Relaxed surfaces of Cu2ZnGeS4 (I-4)

Miller indices refer to the conventional cell with roughly a = 5.3 Å, c = 10.5 Å. A slab's termination, or an adsorbate's site, needn't be the most stable one. Unless it was free, the lattice is the bulk crystal's, which may come from another functional.

A (101) slab (12 Cu, 6 Ge, 24 S and 6 Zn atoms), relaxed in r2SCAN with the first 18 atoms held:
48
Lattice="6.4642 0 0 -2.1075 9.6782 0 0 0 28.3562" pbc="T T F"
Cu 1.054 2.435 11.809
Cu 3.232 7.275 11.809
S 5.358 1.908 12.412
S 1.073 6.747 12.412
Zn 4.286 3.89 12.993
Zn 0 8.73 12.993
S 2.091 3.424 13.612
S 4.269 8.263 13.612
Ge 5.34 0.506 14.178
Ge 1.054 5.345 14.178
S 3.214 0.053 14.78
S 5.392 4.892 14.78
Cu 2.108 1.961 15.363
Cu 4.286 6.8 15.363
S -0.055 1.479 15.909
S 2.124 6.318 15.909
Cu 5.34 3.416 16.547
Cu 1.054 8.255 16.547
S 0.939 0.718 7.542
S 3.186 5.697 7.619
Cu 2.869 1.504 7.938
Zn 0.257 2.561 8.664
S -0.081 7.223 8.702
Zn 2.169 7.353 8.73
S 4.436 2.573 8.867
Ge 3.315 4.49 9.414
Ge -1.037 9.078 9.43
S 1.199 3.965 10.102
S 3.275 8.792 10.066
Cu 4.249 1.04 10.597
Cu 0.034 5.898 10.56
S 2.109 0.482 11.112
S 4.355 5.376 11.173
S 3.178 2.92 17.123
S -1.103 7.721 17.147
Zn 6.422 0.013 17.781
Zn 2.168 4.889 17.83
S -0.069 4.435 18.288
S 2.098 9.296 18.29
Ge 3.248 1.59 18.989
Ge -1.158 6.312 18.965
S 1.055 1.157 19.498
S 3.227 5.873 19.604
Cu 1.791 7.585 19.642
Cu -0.472 2.791 19.693
Cu -0.602 8.972 20.418
S 4.152 2.323 20.772
S -0.046 6.965 20.781

A (213) slab (12 Cu, 6 Ge, 24 S and 6 Zn atoms), relaxed in r2SCAN with the first 18 atoms held:
48
Lattice="6.4642 0 0 2.1783 11.6647 0 0 0 25.6471" pbc="T T F"
S 2.124 9.845 10.714
Zn 2.108 2.021 11.002
S 5.358 11.638 11.275
Ge 5.34 3.831 11.493
S 6.377 1.846 11.756
Cu 2.108 5.642 11.985
S 3.214 3.662 12.227
Cu 5.34 7.453 12.476
S 6.409 5.423 12.68
Zn 2.108 9.264 12.968
S 3.18 7.216 13.241
Ge 5.34 11.074 13.459
S 6.377 9.089 13.722
Cu 6.393 1.22 13.951
S 3.214 10.904 14.193
Cu 3.161 3.031 14.442
S 4.231 1.001 14.645
Zn 6.393 4.842 14.933
Ge 1.137 1.074 7.09
S 7.443 8.698 7.337
Zn 6.398 10.692 7.614
S 4.174 10.676 7.695
S 5.475 0.809 8.204
Cu 4.259 2.569 8.576
S 2.081 2.574 8.743
Cu 1.065 4.483 9.07
S 5.315 4.422 9.287
Ge 7.523 8.308 9.443
Zn 4.315 6.443 9.579
S 2.08 6.301 9.766
Cu 4.234 10.195 9.891
S 5.417 8.22 10.321
Cu 5.348 0.235 10.425
S 0.998 2.792 15.211
Ge 3.22 6.743 15.45
S 4.207 4.699 15.665
Cu 6.297 8.609 16.001
S 7.498 6.574 16.087
Cu 3.069 10.21 16.457
S 4.197 8.229 16.723
Zn 4.201 0.336 16.978
S 7.454 10.03 17.187
Ge 0.929 2.112 17.427
Cu 3.854 3.631 17.566
S 1.961 0.159 17.662
Cu 1.471 5.205 17.655
S 5.286 2.028 18.151
S 1.997 3.516 18.814
